Relaxed structures from a DFT study of these cases:
- a 2-atom Co cluster on bare GaN(10-10)
- a single Co adatom on bare GaN(10-10)
- a 3-atom Co cluster on bare GaN(10-10)
- a 4-atom Co cluster on bare GaN(10-10)
- a 5-atom Co cluster on bare GaN(10-10)
- a 6-atom Co cluster on bare GaN(10-10)

They can include metastable forms and reference structures, such as a clean host or a free molecule. Learned potentials proposed many of the starting structures, and made any amorphous part.

A slab (Co4Ga48N48, net moment 8 μB), relaxed in rev-vdW-DF2 with the first 48 atoms held:
100
Lattice="10.8451 0 0 -4.9375 9.0948 0 0 0 27.6" pbc="T T F"
N 8.517 0.959 2
N 0.464 2.475 2
N 3.256 3.991 2
N 6.048 5.507 2
N -2.005 7.022 2
N 0.787 8.538 2
Ga 1.319 0.9 2.248
Ga 4.111 2.416 2.248
Ga 6.903 3.932 2.248
Ga -1.15 5.448 2.248
Ga 1.642 6.964 2.248
Ga 4.434 8.479 2.248
Ga 6.825 0.746 2.797
Ga -1.228 2.262 2.797
Ga 1.564 3.778 2.797
Ga 4.356 5.293 2.797
Ga -3.697 6.809 2.797
Ga -0.904 8.325 2.797
N 3.105 0.939 2.882
N 5.898 2.455 2.882
N -2.156 3.97 2.882
N 0.637 5.486 2.882
N 3.429 7.002 2.882
N -4.624 8.518 2.882
N 7.118 0.207 4.729
N -0.935 1.723 4.729
N 1.857 3.238 4.729
N 4.649 4.754 4.729
N -3.404 6.27 4.729
N -0.612 7.786 4.729
Ga -0.011 0.02 4.779
Ga 2.781 1.536 4.779
Ga 5.573 3.052 4.779
Ga -2.48 4.567 4.779
Ga 0.312 6.083 4.779
Ga 3.105 7.599 4.779
N 1.699 0.199 5.649
Ga 8.215 1.514 5.622
N 4.491 1.715 5.649
Ga 0.162 3.03 5.622
N 7.284 3.231 5.649
Ga 2.955 4.546 5.622
N -0.77 4.747 5.649
Ga 5.747 6.062 5.622
N 2.023 6.263 5.649
Ga -2.306 7.578 5.622
N 4.815 7.778 5.649
Ga 0.486 9.093 5.622
Ga 1.404 0.758 7.519
N 8.51 0.953 7.499
Ga 4.19 2.272 7.533
N 0.472 2.477 7.499
Ga 6.976 3.789 7.527
N 3.267 4.001 7.512
Ga -1.07 5.308 7.527
N 6.045 5.506 7.486
Ga 1.72 6.818 7.532
N -2.002 7.025 7.486
Ga 4.507 8.33 7.519
N 0.773 8.534 7.512
Ga 6.798 0.774 8.395
Ga -1.243 2.289 8.377
Ga 1.556 3.815 8.395
N -2.165 3.988 8.426
Ga 4.374 5.322 8.438
Ga -3.703 6.821 8.399
Ga -0.938 8.326 8.438
N -4.636 8.54 8.425
N 3.087 0.959 8.457
N 5.879 2.485 8.456
N 0.621 5.518 8.456
N 3.422 7.028 8.457
N -3.39 6.246 10.213
N 7.122 0.176 10.31
N -0.916 1.686 10.286
N 1.88 3.218 10.31
N 4.693 4.755 10.348
N -0.636 7.749 10.348
Ga -4.923 9.068 10.295
Ga 2.833 1.518 10.364
Ga 5.591 3.022 10.409
Ga -2.465 4.54 10.352
Ga 0.328 6.052 10.409
Ga 3.092 7.546 10.365
Ga 5.332 0.119 10.987
Ga 8.144 1.649 10.97
Ga 0.088 3.163 10.97
Ga 2.903 4.688 10.987
N 1.705 0.215 11.187
N 4.49 1.72 11.248
N 7.292 3.241 11.217
N -0.783 4.745 11.217
N 2.019 6.266 11.248
N 4.799 7.782 11.187
Ga 5.827 6.064 11.27
Ga -2.351 7.512 11.27
Co 5.267 7.766 12.992
Co -3.474 8.91 12.993
Co -3.639 6.708 13.35
Co -4.664 8.591 14.76

A slab (Co5Ga48N48, net moment 11 μB), relaxed in r2SCAN+rVV10 with the first 48 atoms held:
101
Lattice="10.8451 0 0 -4.9375 9.0948 0 0 0 27.6" pbc="T T F"
N 8.517 0.959 2
N 0.464 2.475 2
N 3.256 3.991 2
N 6.048 5.507 2
N -2.005 7.022 2
N 0.787 8.538 2
Ga 1.319 0.9 2.248
Ga 4.111 2.416 2.248
Ga 6.903 3.932 2.248
Ga -1.15 5.448 2.248
Ga 1.642 6.964 2.248
Ga 4.434 8.479 2.248
Ga 6.825 0.746 2.797
Ga -1.228 2.262 2.797
Ga 1.564 3.778 2.797
Ga 4.356 5.293 2.797
Ga -3.697 6.809 2.797
Ga -0.904 8.325 2.797
N 3.105 0.939 2.882
N 5.898 2.455 2.882
N -2.156 3.97 2.882
N 0.637 5.486 2.882
N 3.429 7.002 2.882
N -4.624 8.518 2.882
N 7.118 0.207 4.729
N -0.935 1.723 4.729
N 1.857 3.238 4.729
N 4.649 4.754 4.729
N -3.404 6.27 4.729
N -0.612 7.786 4.729
Ga -0.011 0.02 4.779
Ga 2.781 1.536 4.779
Ga 5.573 3.052 4.779
Ga -2.48 4.567 4.779
Ga 0.312 6.083 4.779
Ga 3.105 7.599 4.779
N 1.699 0.199 5.649
Ga 8.215 1.514 5.622
N 4.491 1.715 5.649
Ga 0.162 3.03 5.622
N 7.284 3.231 5.649
Ga 2.955 4.546 5.622
N -0.77 4.747 5.649
Ga 5.747 6.062 5.622
N 2.023 6.263 5.649
Ga -2.306 7.578 5.622
N 4.815 7.778 5.649
Ga 0.486 9.093 5.622
Ga 1.386 0.769 7.496
N 8.526 0.967 7.494
Ga 4.186 2.288 7.496
N 0.462 2.476 7.464
Ga 6.977 3.79 7.511
N 3.255 3.992 7.464
Ga -1.081 5.301 7.496
N 6.035 5.503 7.492
Ga 1.728 6.826 7.496
N -2.011 7.018 7.48
Ga 4.513 8.339 7.513
N 0.795 8.54 7.48
Ga -0.913 8.345 8.339
Ga 6.817 0.775 8.361
N 3.099 0.949 8.388
Ga -1.21 2.301 8.4
N 5.875 2.472 8.417
Ga 1.546 3.811 8.37
N -2.169 3.998 8.409
Ga 4.314 5.299 8.399
N 0.619 5.52 8.367
Ga 7.127 6.832 8.357
N 3.412 7.027 8.412
N -4.626 8.548 8.42
N 1.855 3.239 10.146
Ga 2.773 1.557 10.224
Ga 0.349 6.007 10.241
N -0.593 7.749 10.227
N 7.131 0.177 10.267
N -0.903 1.716 10.267
Ga 5.606 3.049 10.319
Ga 8.384 4.512 10.314
N 4.638 4.723 10.264
N -3.389 6.242 10.264
Ga 3.139 7.552 10.318
Ga 5.88 9.087 10.321
Ga 8.168 1.653 10.89
Ga 5.655 6.176 10.888
Ga -2.345 7.667 10.929
Ga 5.372 0.071 10.95
N 7.286 3.222 11.15
N -0.762 4.722 11.106
N 2.04 6.23 11.112
N 1.722 0.191 11.18
N 4.493 1.689 11.163
N 4.821 7.77 11.151
Ga 0.241 3.019 11.291
Ga 2.934 4.458 11.302
Co 1.512 1.405 12.705
Co 3.615 2.514 12.699
Co 1.509 6.057 12.931
Co -0.311 4.978 12.955
Co 1.618 3.646 13.362

A slab (Co5Ga48N48, net moment 11 μB), relaxed in r2SCAN+rVV10 with the first 48 atoms held:
101
Lattice="10.8451 0 0 -4.9375 9.0948 0 0 0 27.6" pbc="T T F"
N 8.517 0.959 2
N 0.464 2.475 2
N 3.256 3.991 2
N 6.048 5.507 2
N -2.005 7.022 2
N 0.787 8.538 2
Ga 1.319 0.9 2.248
Ga 4.111 2.416 2.248
Ga 6.903 3.932 2.248
Ga -1.15 5.448 2.248
Ga 1.642 6.964 2.248
Ga 4.434 8.479 2.248
Ga 6.825 0.746 2.797
Ga -1.228 2.262 2.797
Ga 1.564 3.778 2.797
Ga 4.356 5.293 2.797
Ga -3.697 6.809 2.797
Ga -0.904 8.325 2.797
N 3.105 0.939 2.882
N 5.898 2.455 2.882
N -2.156 3.97 2.882
N 0.637 5.486 2.882
N 3.429 7.002 2.882
N -4.624 8.518 2.882
N 7.118 0.207 4.729
N -0.935 1.723 4.729
N 1.857 3.238 4.729
N 4.649 4.754 4.729
N -3.404 6.27 4.729
N -0.612 7.786 4.729
Ga -0.011 0.02 4.779
Ga 2.781 1.536 4.779
Ga 5.573 3.052 4.779
Ga -2.48 4.567 4.779
Ga 0.312 6.083 4.779
Ga 3.105 7.599 4.779
N 1.699 0.199 5.649
Ga 8.215 1.514 5.622
N 4.491 1.715 5.649
Ga 0.162 3.03 5.622
N 7.284 3.231 5.649
Ga 2.955 4.546 5.622
N -0.77 4.747 5.649
Ga 5.747 6.062 5.622
N 2.023 6.263 5.649
Ga -2.306 7.578 5.622
N 4.815 7.778 5.649
Ga 0.486 9.093 5.622
Ga 1.378 0.766 7.494
N 8.532 0.971 7.497
Ga 4.19 2.295 7.493
N 0.459 2.474 7.463
Ga 6.99 3.793 7.525
N 3.26 3.995 7.463
Ga -1.093 5.294 7.487
N 6.031 5.5 7.497
Ga 1.738 6.831 7.487
N -2.015 7.016 7.479
Ga 4.505 8.332 7.524
N 0.798 8.544 7.48
N 0.622 5.511 8.316
Ga -0.922 8.356 8.315
Ga 6.828 0.775 8.36
N 3.098 0.954 8.374
Ga -1.207 2.308 8.414
N 5.881 2.473 8.421
Ga 1.553 3.798 8.373
N -2.159 4.008 8.444
Ga 4.307 5.303 8.411
Ga 7.124 6.824 8.363
N 3.399 7.026 8.442
N -4.632 8.541 8.419
N 1.864 3.236 10.145
Ga 0.337 6.029 10.135
Ga 2.764 1.566 10.206
N -0.602 7.769 10.209
N 7.137 0.172 10.274
N -0.903 1.73 10.285
Ga 5.622 3.075 10.31
N 4.628 4.733 10.284
N -3.38 6.231 10.276
Ga 5.852 9.088 10.314
Ga -2.397 4.523 10.393
Ga 3.099 7.514 10.387
Ga 5.367 0.097 10.883
Ga 8.168 1.653 10.901
Ga 5.662 6.181 10.903
Ga -2.358 7.68 10.894
N 1.704 0.19 11.12
N 4.494 1.705 11.139
N 7.296 3.228 11.161
N -0.686 4.784 11.179
N 1.943 6.224 11.167
N 4.808 7.764 11.156
Ga 0.258 3.012 11.348
Ga 2.918 4.478 11.317
Co 0.769 5.266 12.494
Co 1.554 1.219 12.745
Co 3.793 2.421 12.787
Co 1.796 3.445 13.32
Co 2.571 1.811 14.729

A slab (Co5Ga48N48, net moment 11 μB), relaxed in r2SCAN+rVV10 with the first 48 atoms held:
101
Lattice="10.8451 0 0 -4.9375 9.0948 0 0 0 27.6" pbc="T T F"
N 8.517 0.959 2
N 0.464 2.475 2
N 3.256 3.991 2
N 6.048 5.507 2
N -2.005 7.022 2
N 0.787 8.538 2
Ga 1.319 0.9 2.248
Ga 4.111 2.416 2.248
Ga 6.903 3.932 2.248
Ga -1.15 5.448 2.248
Ga 1.642 6.964 2.248
Ga 4.434 8.479 2.248
Ga 6.825 0.746 2.797
Ga -1.228 2.262 2.797
Ga 1.564 3.778 2.797
Ga 4.356 5.293 2.797
Ga -3.697 6.809 2.797
Ga -0.904 8.325 2.797
N 3.105 0.939 2.882
N 5.898 2.455 2.882
N -2.156 3.97 2.882
N 0.637 5.486 2.882
N 3.429 7.002 2.882
N -4.624 8.518 2.882
N 7.118 0.207 4.729
N -0.935 1.723 4.729
N 1.857 3.238 4.729
N 4.649 4.754 4.729
N -3.404 6.27 4.729
N -0.612 7.786 4.729
Ga -0.011 0.02 4.779
Ga 2.781 1.536 4.779
Ga 5.573 3.052 4.779
Ga -2.48 4.567 4.779
Ga 0.312 6.083 4.779
Ga 3.105 7.599 4.779
N 1.699 0.199 5.649
Ga 8.215 1.514 5.622
N 4.491 1.715 5.649
Ga 0.162 3.03 5.622
N 7.284 3.231 5.649
Ga 2.955 4.546 5.622
N -0.77 4.747 5.649
Ga 5.747 6.062 5.622
N 2.023 6.263 5.649
Ga -2.306 7.578 5.622
N 4.815 7.778 5.649
Ga 0.486 9.093 5.622
Ga 1.404 0.763 7.496
N 8.51 0.954 7.48
Ga 4.19 2.275 7.511
N 0.469 2.478 7.48
Ga 6.97 3.799 7.496
N 3.266 3.999 7.493
Ga -1.076 5.319 7.497
N 6.048 5.507 7.463
Ga 1.716 6.821 7.513
N -2.004 7.025 7.463
Ga 4.502 8.332 7.496
N 0.776 8.535 7.495
Ga 9.604 2.279 8.341
Ga 6.807 0.77 8.364
N 3.089 0.965 8.41
N 5.896 2.483 8.418
Ga 1.557 3.807 8.357
N -2.161 3.98 8.389
Ga 4.376 5.332 8.4
N 0.612 5.503 8.422
Ga -3.714 6.842 8.369
N 3.416 7.028 8.411
Ga -0.946 8.332 8.4
N 6.202 8.55 8.366
N -3.401 6.269 10.142
N -0.913 1.685 10.227
Ga 8.352 4.582 10.224
Ga -4.904 9.043 10.238
N 7.137 0.179 10.268
Ga 2.818 1.491 10.313
Ga 5.561 3.019 10.319
N 1.871 3.211 10.265
N 4.684 4.745 10.265
Ga 0.344 6.081 10.324
Ga 3.121 7.543 10.314
N -0.623 7.754 10.268
Ga 5.336 0.113 10.891
Ga 0.107 3.114 10.923
Ga 2.911 4.685 10.887
Ga 8.192 1.584 10.981
N 1.716 0.18 11.106
N 4.498 1.706 11.149
N 4.831 7.744 11.107
N 7.306 3.209 11.166
N -0.777 4.722 11.185
N 2.026 6.251 11.152
Ga 5.838 6.031 11.304
Ga -2.34 7.504 11.285
Co 7.1 4.399 12.69
Co -1.68 5.572 12.705
Co 5.228 8.129 12.921
Co -3.68 9.016 12.948
Co 7.209 6.69 13.354

A slab (Co5Ga48N48, net moment 11 μB), relaxed in r2SCAN+rVV10 with the first 48 atoms held:
101
Lattice="10.8451 0 0 -4.9375 9.0948 0 0 0 27.6" pbc="T T F"
N 8.517 0.959 2
N 0.464 2.475 2
N 3.256 3.991 2
N 6.048 5.507 2
N -2.005 7.022 2
N 0.787 8.538 2
Ga 1.319 0.9 2.248
Ga 4.111 2.416 2.248
Ga 6.903 3.932 2.248
Ga -1.15 5.448 2.248
Ga 1.642 6.964 2.248
Ga 4.434 8.479 2.248
Ga 6.825 0.746 2.797
Ga -1.228 2.262 2.797
Ga 1.564 3.778 2.797
Ga 4.356 5.293 2.797
Ga -3.697 6.809 2.797
Ga -0.904 8.325 2.797
N 3.105 0.939 2.882
N 5.898 2.455 2.882
N -2.156 3.97 2.882
N 0.637 5.486 2.882
N 3.429 7.002 2.882
N -4.624 8.518 2.882
N 7.118 0.207 4.729
N -0.935 1.723 4.729
N 1.857 3.238 4.729
N 4.649 4.754 4.729
N -3.404 6.27 4.729
N -0.612 7.786 4.729
Ga -0.011 0.02 4.779
Ga 2.781 1.536 4.779
Ga 5.573 3.052 4.779
Ga -2.48 4.567 4.779
Ga 0.312 6.083 4.779
Ga 3.105 7.599 4.779
N 1.699 0.199 5.649
Ga 8.215 1.514 5.622
N 4.491 1.715 5.649
Ga 0.162 3.03 5.622
N 7.284 3.231 5.649
Ga 2.955 4.546 5.622
N -0.77 4.747 5.649
Ga 5.747 6.062 5.622
N 2.023 6.263 5.649
Ga -2.306 7.578 5.622
N 4.815 7.778 5.649
Ga 0.486 9.093 5.622
Ga 1.386 0.769 7.496
N 8.526 0.967 7.493
Ga 4.185 2.288 7.496
N 0.462 2.476 7.463
Ga 6.978 3.789 7.511
N 3.255 3.992 7.463
Ga -1.081 5.301 7.496
N 6.035 5.502 7.492
Ga 1.728 6.826 7.496
N -2.01 7.018 7.48
Ga 4.513 8.34 7.513
N 0.795 8.54 7.479
Ga -0.912 8.344 8.339
Ga 6.816 0.774 8.36
N 3.1 0.948 8.386
Ga -1.211 2.301 8.398
N 5.875 2.471 8.416
Ga 1.546 3.811 8.369
N -2.168 3.998 8.41
Ga 4.313 5.299 8.398
N 0.619 5.52 8.366
Ga 7.127 6.831 8.355
N 3.413 7.027 8.411
N -4.625 8.547 8.42
N 1.857 3.237 10.143
Ga 2.774 1.556 10.221
Ga 0.349 6.006 10.24
N -0.593 7.746 10.226
N 7.13 0.177 10.265
N -0.905 1.715 10.263
Ga 5.608 3.049 10.315
Ga 8.385 4.513 10.315
N 4.638 4.722 10.261
N -3.389 6.244 10.263
Ga 3.14 7.553 10.316
Ga 5.879 9.088 10.32
Ga 8.167 1.652 10.887
Ga 5.655 6.176 10.884
Ga -2.349 7.673 10.922
Ga 5.374 0.064 10.961
N 7.287 3.222 11.149
N -0.761 4.721 11.109
N 2.042 6.23 11.108
N 1.719 0.195 11.177
N 4.496 1.687 11.161
N 4.822 7.77 11.15
Ga 0.241 3.014 11.289
Ga 2.933 4.455 11.298
Co 1.523 1.423 12.703
Co 3.633 2.511 12.693
Co 1.514 6.079 12.925
Co -0.297 4.977 12.953
Co 1.633 3.652 13.356

A slab (Co5Ga48N48, net moment 11 μB), relaxed in r2SCAN+rVV10 with the first 48 atoms held:
101
Lattice="10.8451 0 0 -4.9375 9.0948 0 0 0 27.6" pbc="T T F"
N 8.517 0.959 2
N 0.464 2.475 2
N 3.256 3.991 2
N 6.048 5.507 2
N -2.005 7.022 2
N 0.787 8.538 2
Ga 1.319 0.9 2.248
Ga 4.111 2.416 2.248
Ga 6.903 3.932 2.248
Ga -1.15 5.448 2.248
Ga 1.642 6.964 2.248
Ga 4.434 8.479 2.248
Ga 6.825 0.746 2.797
Ga -1.228 2.262 2.797
Ga 1.564 3.778 2.797
Ga 4.356 5.293 2.797
Ga -3.697 6.809 2.797
Ga -0.904 8.325 2.797
N 3.105 0.939 2.882
N 5.898 2.455 2.882
N -2.156 3.97 2.882
N 0.637 5.486 2.882
N 3.429 7.002 2.882
N -4.624 8.518 2.882
N 7.118 0.207 4.729
N -0.935 1.723 4.729
N 1.857 3.238 4.729
N 4.649 4.754 4.729
N -3.404 6.27 4.729
N -0.612 7.786 4.729
Ga -0.011 0.02 4.779
Ga 2.781 1.536 4.779
Ga 5.573 3.052 4.779
Ga -2.48 4.567 4.779
Ga 0.312 6.083 4.779
Ga 3.105 7.599 4.779
N 1.699 0.199 5.649
Ga 8.215 1.514 5.622
N 4.491 1.715 5.649
Ga 0.162 3.03 5.622
N 7.284 3.231 5.649
Ga 2.955 4.546 5.622
N -0.77 4.747 5.649
Ga 5.747 6.062 5.622
N 2.023 6.263 5.649
Ga -2.306 7.578 5.622
N 4.815 7.778 5.649
Ga 0.486 9.093 5.622
Ga 1.405 0.759 7.516
N 8.513 0.962 7.48
Ga 4.179 2.281 7.496
N 0.47 2.477 7.492
Ga 6.976 3.8 7.498
N 3.255 3.99 7.465
Ga -1.085 5.31 7.506
N 6.05 5.509 7.468
Ga 1.707 6.819 7.489
N -2.008 7.032 7.498
Ga 4.519 8.351 7.489
N 0.783 8.534 7.475
N 3.417 7.029 8.346
Ga 6.798 0.758 8.365
N 3.109 0.972 8.427
Ga 9.602 2.286 8.356
N 5.887 2.468 8.39
Ga 1.577 3.81 8.387
N 8.664 3.986 8.421
Ga 4.341 5.321 8.369
N 0.62 5.507 8.392
Ga 7.116 6.824 8.388
Ga -0.899 8.359 8.398
N 6.202 8.546 8.414
N 7.134 0.178 10.214
Ga 5.553 3.024 10.232
N 4.642 4.739 10.16
Ga 3.141 7.552 10.191
Ga 2.808 1.486 10.332
N 9.91 1.696 10.274
N 1.886 3.21 10.253
Ga -2.451 4.559 10.321
Ga 0.291 6.04 10.275
N 7.443 6.247 10.255
N -0.577 7.785 10.279
Ga -4.905 9.083 10.315
Ga 8.138 1.597 10.937
Ga 0.112 3.166 10.88
Ga -2.369 7.7 10.886
N 2.023 6.229 11.037
N -0.766 4.736 11.144
N 4.836 7.738 11.094
N 1.709 0.19 11.154
N 4.544 1.673 11.227
N 7.265 3.225 11.196
Ga 2.978 4.533 11.238
Ga 5.751 6 11.235
Ga 0.556 9.05 11.297
Co 4.2 2.883 12.691
Co 6.3 4.077 12.694
Co 2.093 7.051 12.726
Co 4.161 7.657 12.848
Co 4.332 5.207 13.228

A slab (Co5Ga48N48, net moment 11 μB), relaxed in r2SCAN+rVV10 with the first 48 atoms held:
101
Lattice="10.8451 0 0 -4.9375 9.0948 0 0 0 27.6" pbc="T T F"
N 8.517 0.959 2
N 0.464 2.475 2
N 3.256 3.991 2
N 6.048 5.507 2
N -2.005 7.022 2
N 0.787 8.538 2
Ga 1.319 0.9 2.248
Ga 4.111 2.416 2.248
Ga 6.903 3.932 2.248
Ga -1.15 5.448 2.248
Ga 1.642 6.964 2.248
Ga 4.434 8.479 2.248
Ga 6.825 0.746 2.797
Ga -1.228 2.262 2.797
Ga 1.564 3.778 2.797
Ga 4.356 5.293 2.797
Ga -3.697 6.809 2.797
Ga -0.904 8.325 2.797
N 3.105 0.939 2.882
N 5.898 2.455 2.882
N -2.156 3.97 2.882
N 0.637 5.486 2.882
N 3.429 7.002 2.882
N -4.624 8.518 2.882
N 7.118 0.207 4.729
N -0.935 1.723 4.729
N 1.857 3.238 4.729
N 4.649 4.754 4.729
N -3.404 6.27 4.729
N -0.612 7.786 4.729
Ga -0.011 0.02 4.779
Ga 2.781 1.536 4.779
Ga 5.573 3.052 4.779
Ga -2.48 4.567 4.779
Ga 0.312 6.083 4.779
Ga 3.105 7.599 4.779
N 1.699 0.199 5.649
Ga 8.215 1.514 5.622
N 4.491 1.715 5.649
Ga 0.162 3.03 5.622
N 7.284 3.231 5.649
Ga 2.955 4.546 5.622
N -0.77 4.747 5.649
Ga 5.747 6.062 5.622
N 2.023 6.263 5.649
Ga -2.306 7.578 5.622
N 4.815 7.778 5.649
Ga 0.486 9.093 5.622
Ga 1.404 0.761 7.523
N 8.52 0.962 7.463
Ga 4.169 2.264 7.487
N 0.446 2.468 7.495
Ga 7.001 3.8 7.487
N 3.246 3.985 7.479
Ga -1.081 5.3 7.525
N 6.059 5.512 7.479
Ga 1.701 6.831 7.493
N -1.99 7.032 7.496
Ga 4.515 8.357 7.495
N 0.782 8.538 7.463
N 5.885 2.479 8.314
Ga 4.34 5.325 8.313
Ga 6.815 0.767 8.374
N 3.101 0.977 8.441
Ga 9.566 2.27 8.412
Ga 1.539 3.791 8.357
N 8.661 3.994 8.443
N 0.631 5.51 8.42
Ga -3.695 6.838 8.361
N 3.419 7.017 8.373
Ga -0.886 8.372 8.408
N 6.206 8.536 8.418
N 7.116 0.2 10.148
Ga 5.607 3.001 10.134
N 4.66 4.735 10.205
Ga 3.088 7.631 10.206
Ga 0.036 0.044 10.313
N 9.887 1.7 10.28
N 1.875 3.203 10.27
Ga 0.267 6.055 10.31
N 7.461 6.229 10.272
N -0.583 7.791 10.278
Ga 2.855 1.494 10.386
Ga 8.358 4.474 10.391
Ga 0.072 3.146 10.898
Ga 2.904 4.646 10.879
Ga 5.691 6.16 10.889
Ga -2.359 7.714 10.898
N 2.031 6.254 11.14
N 4.82 7.768 11.117
N 1.714 0.197 11.155
N 4.566 1.761 11.166
N 7.208 3.182 11.178
N -0.774 4.734 11.16
Ga 8.181 1.427 11.348
Ga 0.561 9.084 11.315
Co 6.005 2.226 12.495
Co 4.032 8.457 12.737
Co 1.806 7.237 12.784
Co 6.971 0.373 13.313
Co 3.005 7.982 14.731

A slab (Co5Ga48N48, net moment 1 μB), relaxed in PBEsol with the first 48 atoms held:
101
Lattice="10.8451 0 0 -4.9375 9.0948 0 0 0 27.6" pbc="T T F"
N 8.517 0.959 2
N 0.464 2.475 2
N 3.256 3.991 2
N 6.048 5.507 2
N -2.005 7.022 2
N 0.787 8.538 2
Ga 1.319 0.9 2.248
Ga 4.111 2.416 2.248
Ga 6.903 3.932 2.248
Ga -1.15 5.448 2.248
Ga 1.642 6.964 2.248
Ga 4.434 8.479 2.248
Ga 6.825 0.746 2.797
Ga -1.228 2.262 2.797
Ga 1.564 3.778 2.797
Ga 4.356 5.293 2.797
Ga -3.697 6.809 2.797
Ga -0.904 8.325 2.797
N 3.105 0.939 2.882
N 5.898 2.455 2.882
N -2.156 3.97 2.882
N 0.637 5.486 2.882
N 3.429 7.002 2.882
N -4.624 8.518 2.882
N 7.118 0.207 4.729
N -0.935 1.723 4.729
N 1.857 3.238 4.729
N 4.649 4.754 4.729
N -3.404 6.27 4.729
N -0.612 7.786 4.729
Ga -0.011 0.02 4.779
Ga 2.781 1.536 4.779
Ga 5.573 3.052 4.779
Ga -2.48 4.567 4.779
Ga 0.312 6.083 4.779
Ga 3.105 7.599 4.779
N 1.699 0.199 5.649
Ga 8.215 1.514 5.622
N 4.491 1.715 5.649
Ga 0.162 3.03 5.622
N 7.284 3.231 5.649
Ga 2.955 4.546 5.622
N -0.77 4.747 5.649
Ga 5.747 6.062 5.622
N 2.023 6.263 5.649
Ga -2.306 7.578 5.622
N 4.815 7.778 5.649
Ga 0.486 9.093 5.622
Ga 1.388 0.767 7.502
N 8.527 0.967 7.498
Ga 4.185 2.285 7.503
N 0.459 2.473 7.46
Ga 6.978 3.789 7.519
N 3.26 3.994 7.46
Ga -1.084 5.303 7.498
N 6.036 5.503 7.498
Ga 1.727 6.83 7.498
N -2.011 7.019 7.484
Ga 4.513 8.338 7.519
N 0.793 8.542 7.484
Ga 1.544 3.814 8.348
Ga 6.816 0.775 8.37
N 3.101 0.947 8.4
Ga -1.208 2.297 8.408
N 5.873 2.473 8.431
N -2.165 3.998 8.423
Ga 4.316 5.296 8.408
N 0.616 5.524 8.373
Ga 7.13 6.832 8.37
N 3.411 7.024 8.423
Ga -0.915 8.344 8.354
N -4.626 8.548 8.431
N 1.86 3.232 10.108
Ga 2.774 1.548 10.247
Ga 0.35 6.015 10.248
N -0.592 7.749 10.24
N 7.138 0.176 10.273
N -0.893 1.716 10.281
Ga 5.61 3.043 10.337
Ga 8.374 4.508 10.327
N 4.631 4.714 10.281
N 7.456 6.237 10.273
Ga 3.15 7.559 10.327
Ga 5.884 9.08 10.336
Ga 8.172 1.654 10.895
Ga 5.653 6.174 10.895
Ga 5.384 0.062 10.988
Ga -2.337 7.645 10.987
N -0.757 4.714 11.123
N 2.044 6.234 11.123
N 1.717 0.178 11.209
N 4.499 1.689 11.209
N 7.288 3.22 11.175
N 4.822 7.769 11.175
Ga 0.279 3.006 11.28
Ga 2.912 4.435 11.28
Co 1.556 1.42 12.649
Co 3.543 2.499 12.649
Co -0.276 4.976 12.881
Co 1.561 5.975 12.881
Co 1.674 3.573 13.25

A slab (Co5Ga48N48, net moment 9 μB), relaxed in rev-vdW-DF2 with the first 48 atoms held:
101
Lattice="10.8451 0 0 -4.9375 9.0948 0 0 0 27.6" pbc="T T F"
N 8.517 0.959 2
N 0.464 2.475 2
N 3.256 3.991 2
N 6.048 5.507 2
N -2.005 7.022 2
N 0.787 8.538 2
Ga 1.319 0.9 2.248
Ga 4.111 2.416 2.248
Ga 6.903 3.932 2.248
Ga -1.15 5.448 2.248
Ga 1.642 6.964 2.248
Ga 4.434 8.479 2.248
Ga 6.825 0.746 2.797
Ga -1.228 2.262 2.797
Ga 1.564 3.778 2.797
Ga 4.356 5.293 2.797
Ga -3.697 6.809 2.797
Ga -0.904 8.325 2.797
N 3.105 0.939 2.882
N 5.898 2.455 2.882
N -2.156 3.97 2.882
N 0.637 5.486 2.882
N 3.429 7.002 2.882
N -4.624 8.518 2.882
N 7.118 0.207 4.729
N -0.935 1.723 4.729
N 1.857 3.238 4.729
N 4.649 4.754 4.729
N -3.404 6.27 4.729
N -0.612 7.786 4.729
Ga -0.011 0.02 4.779
Ga 2.781 1.536 4.779
Ga 5.573 3.052 4.779
Ga -2.48 4.567 4.779
Ga 0.312 6.083 4.779
Ga 3.105 7.599 4.779
N 1.699 0.199 5.649
Ga 8.215 1.514 5.622
N 4.491 1.715 5.649
Ga 0.162 3.03 5.622
N 7.284 3.231 5.649
Ga 2.955 4.546 5.622
N -0.77 4.747 5.649
Ga 5.747 6.062 5.622
N 2.023 6.263 5.649
Ga -2.306 7.578 5.622
N 4.815 7.778 5.649
Ga 0.486 9.093 5.622
Ga 1.385 0.757 7.518
N 8.522 0.963 7.518
Ga 4.188 2.28 7.519
N 0.454 2.469 7.472
Ga 6.972 3.79 7.533
N 3.267 3.998 7.475
Ga -1.091 5.302 7.506
N 6.047 5.519 7.522
Ga 1.73 6.836 7.508
N -2.013 7.02 7.494
Ga 4.521 8.334 7.548
N 0.788 8.545 7.495
Ga 6.811 0.763 8.41
N 3.097 0.947 8.423
Ga -1.211 2.287 8.439
Ga 1.55 3.8 8.364
N 8.676 3.992 8.446
Ga 4.329 5.304 8.433
N 0.622 5.514 8.381
Ga -0.923 8.335 8.403
N 5.87 2.471 8.474
Ga -3.687 6.842 8.453
N 3.404 7.027 8.473
N -4.623 8.553 8.486
N 1.862 3.204 10.14
Ga 0.333 6.048 10.23
N 7.12 0.182 10.342
Ga 2.767 1.488 10.278
N -0.885 1.709 10.334
Ga 8.348 4.524 10.344
N 4.637 4.725 10.326
N -0.6 7.777 10.26
Ga 5.606 3.04 10.389
N -3.362 6.278 10.352
Ga 3.143 7.562 10.396
Ga -4.918 9.062 10.419
Ga 8.178 1.648 10.981
Ga 5.687 6.176 10.984
Ga 5.358 0.058 11.091
N -0.752 4.708 11.141
N 7.287 3.228 11.243
N 2.017 6.202 11.194
N 1.745 0.174 11.346
N 4.466 1.72 11.308
Ga 0.261 3.034 11.296
Ga 2.905 4.45 11.253
N 4.816 7.769 11.26
Ga -2.206 7.524 11.447
Co 1.521 1.47 12.729
Co 3.468 2.551 12.727
Co -0.791 5.685 12.727
Co 1.299 6.156 12.918
Co 1.619 3.787 13.289
